Relaxed point defects in GeSi7 (I213)

Each is one defect in a periodic cell, named by the atoms that it adds and removes. Nearby atoms may have rearranged, and its site needn't be the most stable one. Unless it was free, the lattice is the bulk crystal's, which may come from another functional.

One interstitial Ge atom (Ge9Si56, charge -2), loosely relaxed in r2SCAN+rVV10:
65
Lattice="0 0 -10.9179 0 10.9179 0 10.9179 0 0" pbc="T T T"
Si 5.449 5.509 -10.909
Si 5.486 10.871 -10.882
Ge 0.465 2.088 -10.447
Si 1.374 6.801 -9.567
Si 6.807 6.861 -9.564
Si 4.118 9.497 -9.556
Si 6.827 1.344 -9.535
Si 4.127 4.119 -9.54
Ge 9.466 4.158 -9.54
Si 9.554 9.529 -9.538
Ge 2.333 2.022 -8.631
Si 5.433 2.671 -8.186
Si 2.721 5.449 -8.2
Si 8.047 5.497 -8.178
Si 10.906 8.142 -8.238
Si 5.458 8.167 -8.188
Si 8.192 10.905 -8.189
Si 10.863 2.77 -8.125
Si 2.871 10.759 -8.083
Si 9.557 1.337 -6.813
Si 1.379 4.092 -6.805
Si 6.79 4.064 -6.83
Si 4.097 6.792 -6.833
Ge 9.544 6.789 -6.823
Ge 1.35 9.497 -6.797
Si 6.841 9.539 -6.826
Si 4.183 1.272 -6.742
Si 2.737 2.672 -5.482
Si 8.196 2.719 -5.482
Si 5.421 5.403 -5.482
Si 2.727 8.106 -5.455
Si 8.196 8.201 -5.463
Si 10.9 0.005 -5.434
Si 0.013 5.449 -5.428
Si 5.539 10.896 -5.428
Si 1.365 1.362 -4.097
Si 6.846 1.379 -4.106
Si 4.058 4.081 -4.105
Si 9.574 4.082 -4.105
Si 1.361 6.823 -4.088
Ge 6.82 6.794 -4.092
Ge 4.103 9.531 -4.085
Si 9.55 9.549 -4.086
Si 5.451 2.72 -2.786
Si 2.704 5.463 -2.768
Si 8.141 10.895 -2.769
Si 10.897 2.69 -2.744
Si 8.242 5.439 -2.73
Si 0 8.179 -2.736
Si 5.445 8.152 -2.674
Si 2.68 10.902 -2.733
Ge 4.123 1.325 -1.372
Si 9.495 1.281 -1.432
Si 1.35 4.103 -1.402
Ge 6.817 4.094 -1.353
Si 4.077 6.789 -1.365
Si 9.571 6.828 -1.365
Si 1.381 9.514 -1.362
Si 6.83 9.533 -1.357
Si 2.804 2.81 -0.059
Si 10.833 10.791 -0.094
Si 8.179 2.648 -0.017
Si 0.004 5.468 -0.03
Si 2.731 8.149 -0.009
Si 8.199 8.179 -0.004

One interstitial Ge atom (Ge9Si56, charge +1, atomic moments summing to 0.3 μB), loosely relaxed in r2SCAN+rVV10:
65
Lattice="0 0 -10.9179 0 10.9179 0 10.9179 0 0" pbc="T T T"
Si 5.403 5.492 -10.912
Si 8.156 8.17 -10.914
Ge 1.24 1.367 -9.556
Ge 4.09 1.394 -9.644
Ge 9.505 4.105 -9.558
Si 1.319 6.84 -9.554
Si 6.771 6.838 -9.554
Si 4.072 9.489 -9.555
Si 9.508 9.545 -9.561
Si 6.843 1.348 -9.527
Si 4.048 4.172 -9.524
Si 2.651 5.485 -8.175
Si 8.109 5.477 -8.196
Si 5.424 8.169 -8.17
Si 10.867 8.189 -8.241
Si 8.168 10.886 -8.175
Si 5.493 2.808 -8.109
Si 10.847 2.75 -8.122
Si 2.672 10.849 -8.139
Si 4.056 1.375 -6.78
Si 9.499 1.364 -6.803
Si 1.328 4.099 -6.811
Si 6.831 4.149 -6.755
Si 4.05 6.819 -6.821
Ge 9.524 6.828 -6.819
Si 6.785 9.552 -6.828
Ge 1.262 9.508 -6.741
Si 5.451 0.008 -5.481
Si 5.38 5.453 -5.463
Si 8.151 8.231 -5.457
Si 10.834 0.022 -5.412
Si 2.666 2.734 -5.449
Si 8.16 2.724 -5.441
Si 10.899 5.435 -5.436
Si 2.682 8.128 -5.44
Si 1.308 1.378 -4.09
Si 6.79 1.366 -4.108
Si 4.041 4.095 -4.106
Si 9.524 4.091 -4.089
Si 1.319 6.815 -4.084
Ge 6.785 6.828 -4.088
Ge 4.056 9.559 -4.102
Si 9.516 9.556 -4.08
Si 5.446 2.759 -2.804
Si 8.15 10.915 -2.756
Si 10.859 2.718 -2.737
Si 2.687 5.465 -2.746
Si 8.196 5.463 -2.725
Si 5.4 8.178 -2.697
Si 10.875 8.181 -2.741
Si 2.616 10.892 -2.745
Ge 4.072 1.367 -1.448
Si 9.505 1.35 -1.383
Ge 6.787 4.099 -1.357
Si 1.249 4.178 -1.427
Si 4.04 6.821 -1.359
Si 9.523 6.845 -1.363
Si 1.307 9.53 -1.365
Si 6.868 9.485 -1.422
Si 2.607 2.868 -0.061
Si 8.154 2.685 -0.016
Si 10.88 5.506 -0.017
Si 2.671 8.177 -0.011
Si 5.543 10.787 -0.037
Si 10.832 10.867 -0.049

One interstitial Ge atom (Ge9Si56, charge -1, atomic moments summing to 0.3 μB), loosely relaxed in r2SCAN+rVV10:
65
Lattice="0 0 -10.9179 0 10.9179 0 10.9179 0 0" pbc="T T T"
Si 5.454 5.492 -10.904
Si 5.489 10.864 -10.888
Ge 0.481 2.11 -10.443
Ge 9.46 4.145 -9.559
Si 1.371 6.806 -9.568
Si 6.808 6.856 -9.559
Si 4.116 9.499 -9.559
Si 6.826 1.339 -9.54
Si 4.129 4.11 -9.525
Si 9.549 9.53 -9.543
Ge 2.314 2.066 -8.629
Si 5.452 2.675 -8.179
Si 2.722 5.453 -8.195
Si 8.06 5.483 -8.176
Si 10.906 8.148 -8.238
Si 5.458 8.172 -8.187
Si 8.19 10.9 -8.188
Si 10.839 2.793 -8.102
Si 2.868 10.774 -8.089
Si 9.548 1.334 -6.807
Si 1.388 4.094 -6.797
Si 6.795 4.063 -6.822
Si 4.097 6.799 -6.831
Ge 9.55 6.785 -6.825
Ge 1.348 9.504 -6.805
Si 6.841 9.535 -6.826
Si 4.183 1.277 -6.744
Si 2.741 2.676 -5.471
Si 8.194 2.719 -5.473
Si 5.423 5.405 -5.479
Si 2.726 8.116 -5.457
Si 8.199 8.198 -5.466
Si 10.899 0 -5.432
Si 0.016 5.44 -5.421
Si 5.539 10.891 -5.428
Si 1.362 1.359 -4.097
Si 6.842 1.375 -4.105
Si 4.063 4.079 -4.105
Si 9.569 4.077 -4.1
Si 1.362 6.824 -4.087
Ge 6.82 6.798 -4.094
Ge 4.103 9.527 -4.086
Si 9.548 9.542 -4.088
Si 5.453 2.717 -2.787
Si 2.709 5.456 -2.766
Si 8.137 10.885 -2.772
Si 10.895 2.687 -2.746
Si 8.239 5.44 -2.729
Si 5.445 8.15 -2.673
Si 0.001 8.181 -2.735
Si 2.682 10.896 -2.736
Ge 4.127 1.318 -1.38
Si 9.49 1.274 -1.439
Si 1.341 4.099 -1.409
Ge 6.815 4.089 -1.362
Si 4.078 6.784 -1.361
Si 9.568 6.83 -1.366
Si 1.378 9.515 -1.364
Si 6.829 9.525 -1.36
Si 2.82 2.827 -0.084
Si 10.837 10.799 -0.09
Si 8.171 2.644 -0.026
Si 0.006 5.466 -0.029
Si 2.733 8.153 -0.01
Si 8.196 8.177 -0.003

One interstitial Si atom (Ge8Si57, charge -2), loosely relaxed in r2SCAN+rVV10:
65
Lattice="0 0 -10.9179 0 10.9179 0 10.9179 0 0" pbc="T T T"
Si 5.441 5.504 -10.908
Si 5.492 10.867 -10.88
Ge 0.468 2.071 -10.436
Si 1.374 6.807 -9.565
Si 6.796 6.862 -9.562
Si 4.109 9.513 -9.551
Si 6.83 1.346 -9.534
Si 4.12 4.111 -9.53
Ge 9.485 4.149 -9.525
Si 9.55 9.521 -9.539
Si 2.324 2.038 -8.66
Si 5.432 2.672 -8.187
Si 2.722 5.453 -8.2
Si 8.049 5.498 -8.181
Si 10.906 8.144 -8.233
Si 5.451 8.175 -8.185
Si 8.198 10.905 -8.19
Si 10.908 2.747 -8.125
Si 2.827 10.816 -8.128
Si 4.153 1.288 -6.77
Si 9.569 1.334 -6.813
Si 1.393 4.084 -6.812
Si 6.793 4.065 -6.831
Si 4.1 6.792 -6.831
Ge 9.542 6.789 -6.82
Ge 1.357 9.512 -6.805
Si 6.839 9.545 -6.826
Si 2.738 2.673 -5.477
Si 8.203 2.72 -5.484
Si 5.422 5.401 -5.479
Si 2.728 8.112 -5.459
Si 8.194 8.206 -5.463
Si 10.901 0.001 -5.428
Si 0.016 5.442 -5.435
Si 5.519 10.906 -5.447
Si 1.365 1.362 -4.093
Si 6.835 1.379 -4.116
Si 4.059 4.08 -4.101
Si 9.577 4.082 -4.102
Si 1.36 6.822 -4.095
Ge 6.823 6.794 -4.093
Ge 4.105 9.533 -4.088
Si 9.55 9.546 -4.082
Si 5.45 2.721 -2.778
Si 2.7 5.462 -2.765
Si 8.135 10.896 -2.775
Si 10.9 2.692 -2.739
Si 8.242 5.437 -2.727
Si 0.001 8.173 -2.735
Si 5.447 8.152 -2.677
Si 2.684 10.902 -2.731
Ge 4.124 1.321 -1.361
Si 9.491 1.281 -1.436
Si 1.359 4.092 -1.387
Si 4.077 6.791 -1.367
Si 9.574 6.821 -1.361
Si 1.384 9.508 -1.364
Si 6.831 9.53 -1.358
Ge 6.821 4.093 -1.345
Si 10.826 10.781 -0.101
Si 8.189 2.65 -0.009
Si 2.803 2.787 -0.023
Si 0.009 5.463 -0.025
Si 2.736 8.151 -0.006
Si 8.195 8.172 -0.004

One interstitial Si atom (Ge8Si57, charge +1, atomic moments summing to 0.3 μB), loosely relaxed in r2SCAN+rVV10:
65
Lattice="0 0 -10.9179 0 10.9179 0 10.9179 0 0" pbc="T T T"
Si 5.398 5.501 -10.915
Si 8.159 8.174 -10.915
Ge 1.255 1.364 -9.55
Si 4.106 1.358 -9.613
Ge 9.499 4.101 -9.557
Si 1.312 6.84 -9.552
Si 6.773 6.841 -9.556
Si 4.068 9.503 -9.557
Si 9.511 9.55 -9.561
Si 6.821 1.344 -9.526
Si 4.048 4.172 -9.523
Si 2.651 5.493 -8.179
Si 8.104 5.475 -8.194
Si 5.418 8.17 -8.175
Si 10.866 8.193 -8.238
Si 2.687 10.858 -8.156
Si 8.164 10.89 -8.18
Si 10.847 2.747 -8.122
Si 5.465 2.8 -8.145
Si 4.059 1.372 -6.802
Si 9.496 1.364 -6.804
Si 1.327 4.105 -6.815
Si 6.819 4.132 -6.768
Si 4.046 6.822 -6.819
Ge 9.521 6.828 -6.82
Si 6.784 9.552 -6.833
Ge 1.266 9.519 -6.744
Si 5.449 0.012 -5.488
Si 2.669 2.73 -5.462
Si 5.382 5.452 -5.469
Si 8.149 8.23 -5.459
Si 10.832 0.023 -5.412
Si 8.162 2.726 -5.442
Si 10.898 5.438 -5.436
Si 2.681 8.131 -5.44
Si 1.309 1.381 -4.093
Si 6.791 1.366 -4.111
Si 4.041 4.091 -4.111
Si 9.527 4.093 -4.087
Si 1.32 6.812 -4.08
Ge 6.783 6.829 -4.089
Ge 4.053 9.567 -4.102
Si 9.514 9.554 -4.082
Si 8.155 0 -2.759
Si 5.443 2.752 -2.802
Si 10.867 2.724 -2.73
Si 2.691 5.459 -2.742
Si 8.194 5.462 -2.726
Si 5.403 8.189 -2.698
Si 10.874 8.18 -2.74
Si 2.617 10.899 -2.74
Ge 4.072 1.365 -1.424
Si 9.505 1.352 -1.382
Ge 6.782 4.102 -1.359
Si 1.278 4.157 -1.405
Si 4.042 6.828 -1.366
Si 9.523 6.839 -1.364
Si 1.308 9.53 -1.366
Si 6.866 9.504 -1.419
Si 8.144 2.68 -0.015
Si 2.651 2.832 -0.02
Si 10.884 5.497 -0.017
Si 2.671 8.175 -0.01
Si 5.517 10.804 -0.024
Si 10.837 10.871 -0.049

One interstitial Si atom (Ge8Si57, charge -1, atomic moments summing to 0.3 μB), loosely relaxed in r2SCAN+rVV10:
65
Lattice="0 0 -10.9179 0 10.9179 0 10.9179 0 0" pbc="T T T"
Si 5.446 5.486 -10.901
Si 5.497 10.861 -10.887
Ge 0.488 2.093 -10.434
Si 1.372 6.811 -9.566
Si 6.799 6.855 -9.559
Si 4.107 9.515 -9.554
Si 6.83 1.341 -9.539
Si 4.12 4.101 -9.512
Ge 9.479 4.135 -9.547
Si 9.545 9.524 -9.542
Si 2.299 2.08 -8.653
Si 5.452 2.676 -8.178
Si 2.722 5.457 -8.195
Si 8.062 5.483 -8.179
Si 5.452 8.18 -8.185
Si 10.906 8.15 -8.234
Si 8.194 10.9 -8.188
Si 10.88 2.772 -8.102
Si 2.827 10.83 -8.131
Si 4.157 1.292 -6.77
Si 9.558 1.33 -6.807
Si 1.402 4.087 -6.804
Si 6.798 4.065 -6.821
Si 4.1 6.8 -6.829
Ge 9.549 6.786 -6.823
Ge 1.353 9.518 -6.813
Si 6.838 9.54 -6.825
Si 2.742 2.677 -5.469
Si 8.201 2.721 -5.475
Si 5.424 5.404 -5.477
Si 2.727 8.123 -5.462
Si 8.197 8.201 -5.466
Si 0.02 5.435 -5.428
Si 5.521 10.9 -5.445
Si 10.9 10.913 -5.426
Si 1.362 1.36 -4.094
Si 6.833 1.376 -4.115
Si 4.065 4.078 -4.101
Si 9.574 4.079 -4.098
Si 1.363 6.822 -4.093
Ge 6.822 6.798 -4.094
Ge 4.104 9.53 -4.088
Si 9.547 9.538 -4.085
Si 5.453 2.718 -2.779
Si 2.707 5.454 -2.761
Si 8.13 10.885 -2.779
Si 10.898 2.689 -2.741
Si 8.24 5.439 -2.727
Si 5.446 8.15 -2.676
Si 0.001 8.175 -2.735
Si 2.683 10.896 -2.734
Ge 4.127 1.314 -1.37
Si 9.485 1.274 -1.444
Si 1.35 4.087 -1.392
Ge 6.819 4.089 -1.355
Si 4.079 6.786 -1.361
Si 9.571 6.823 -1.363
Si 1.38 9.51 -1.367
Si 6.831 9.521 -1.362
Si 10.828 10.79 -0.098
Si 8.179 2.646 -0.021
Si 2.82 2.805 -0.047
Si 0.012 5.462 -0.024
Si 2.737 8.156 -0.008
Si 8.194 8.17 -0.003

One interstitial Si atom (Ge16Si113, charge +2), relaxed in r2SCAN+rVV10:
129
Lattice="-10.9179 -10.9179 0 -10.9179 0 -10.9179 0 -10.9179 -10.9179" pbc="T T T"
Ge -20.557 -20.473 -20.466
Si -17.738 -17.678 -20.459
Si -15.022 -14.992 -20.465
Si -12.307 -12.291 -20.479
Si -16.323 -19.055 -19.059
Si -13.681 -16.362 -19.114
Si -8.19 -10.966 -19.052
Si -10.944 -8.159 -19.024
Si -17.736 -15.015 -17.753
Si -15.013 -12.271 -17.755
Si -17.725 -20.461 -17.69
Si -20.465 -17.733 -17.715
Si -14.958 -17.691 -17.687
Ge -12.286 -15.013 -17.732
Ge -9.618 -12.348 -17.687
Si -12.306 -9.557 -17.728
Si -16.407 -16.385 -16.385
Si -19.113 -13.699 -16.379
Si -13.651 -13.593 -16.378
Si -8.203 -8.18 -16.354
Si -10.952 -10.88 -16.342
Si -10.902 -5.473 -16.344
Si -14.999 -20.464 -15.016
Si -17.746 -17.74 -15.015
Si -12.27 -17.745 -15.015
Si -20.468 -15.025 -14.999
Ge -15.001 -15.014 -15.017
Si -9.556 -15.028 -15.006
Ge -17.734 -12.292 -15.027
Si -12.28 -12.276 -15.007
Ge -6.827 -12.288 -15.001
Si -14.996 -9.557 -15.04
Si -9.569 -9.544 -15
Si -12.272 -6.833 -15.009
Si -16.379 -19.108 -13.687
Si -10.911 -13.644 -13.655
Si -13.637 -10.904 -13.663
Si -13.598 -16.381 -13.644
Si -16.385 -13.664 -13.614
Si -5.452 -13.648 -13.594
Si -8.236 -10.915 -13.642
Si -2.741 -10.923 -13.644
Si -10.918 -8.179 -13.635
Si -13.593 -5.452 -13.649
Si -8.185 -5.459 -13.642
Si -9.603 -17.684 -12.356
Ge -17.744 -9.553 -12.372
Si -12.296 -20.477 -12.299
Ge -15.011 -17.741 -12.284
Si -17.745 -15.019 -12.273
Si -12.263 -15.004 -12.295
Si -6.837 -15.004 -12.273
Si -20.489 -12.302 -12.289
Si -14.941 -12.342 -12.338
Si -9.563 -12.292 -12.286
Si -4.087 -12.283 -12.267
Si -12.273 -9.568 -12.296
Ge -6.829 -9.552 -12.279
Ge -15 -6.813 -12.286
Si -9.55 -6.813 -12.291
Si -12.268 -4.083 -12.284
Si -8.241 -19.01 -10.962
Si -16.292 -10.998 -10.954
Si -10.906 -16.348 -10.923
Si -5.462 -16.334 -10.909
Si -13.63 -13.672 -10.904
Si -8.185 -13.634 -10.917
Si -10.933 -10.938 -10.938
Si -5.44 -10.938 -10.895
Si -13.624 -8.218 -10.931
Si -2.735 -8.238 -10.915
Si -8.19 -8.138 -10.914
Si -10.895 -5.437 -10.942
Si -5.48 -5.44 -10.895
Si -13.649 -2.74 -10.921
Si -8.203 -2.739 -10.931
Ge -12.294 -17.74 -9.559
Si -15.025 -15.007 -9.557
Si -9.541 -15.003 -9.573
Si -17.73 -12.339 -9.551
Si -12.282 -12.287 -9.572
Si -6.812 -12.29 -9.555
Si -17.734 -9.553 -9.578
Ge -9.55 -9.554 -9.557
Si -9.543 -4.101 -9.564
Si -14.953 -9.563 -9.54
Si -4.097 -9.567 -9.546
Ge -12.269 -6.822 -9.548
Si -6.825 -6.811 -9.546
Si -8.213 -16.361 -8.167
Si -10.917 -13.651 -8.228
Si -5.461 -13.64 -8.182
Si -13.62 -10.936 -8.165
Si -8.137 -10.917 -8.191
Si -2.729 -10.917 -8.189
Si -5.46 -8.187 -8.199
Si -8.196 -5.463 -8.189
Si -2.78 -5.455 -8.179
Si -10.934 -2.748 -8.245
Si -5.442 -2.742 -8.159
Si -10.909 -8.19 -8.141
Ge -12.286 -15.012 -6.821
Si -15.003 -12.278 -6.824
Ge -9.548 -12.28 -6.831
Si -12.281 -9.546 -6.812
Si -6.808 -9.544 -6.833
Si -9.54 -6.828 -6.814
Si -4.111 -6.835 -6.83
Si -6.83 -4.114 -6.837
Si -16.338 -10.915 -5.456
Si -5.44 -10.896 -5.485
Si -8.184 -8.2 -5.465
Si -2.73 -8.17 -5.459
Si -5.474 -5.476 -5.481
Si -13.643 -13.602 -5.447
Si -10.939 -10.903 -5.439
Si -13.631 -8.192 -5.444
Si -10.892 -5.484 -5.441
Si -8.174 -2.792 -5.445
Si -12.283 -12.265 -4.083
Si -9.57 -9.537 -4.107
Si -6.839 -6.821 -4.122
Ge -4.096 -4.094 -4.094
Si -8.264 -10.945 -2.76
Si -5.428 -8.158 -2.805
Si -10.923 -13.649 -2.74
Si -10.933 -8.2 -2.737
Si -8.168 -5.447 -2.741
Si -0.053 -0.047 -0.044
